Relaxed structures from a DFT study of gaseous PtH; name: platinum monohydride

They can include metastable forms and fragments. An ion may have rearranged or come apart. Learned potentials proposed many of the starting structures.

The neutral form of PtH (1 H and 1 Pt atoms, doublet), relaxed in ωB97X-D3(BJ):
2
pbc="F F F"
Pt 0.395 0.645 0.108
H -0.395 -0.645 -0.108

The cation of PtH (1 H and 1 Pt atoms, charge +1, singlet), relaxed in ωB97X-D3(BJ):
2
pbc="F F F"
Pt 0.407 0.623 0.113
H -0.407 -0.623 -0.113

The anion of PtH (1 H and 1 Pt atoms, charge -1, singlet), relaxed in ωB97X-D3(BJ):
2
pbc="F F F"
Pt 0.412 0.631 0.114
H -0.412 -0.631 -0.114
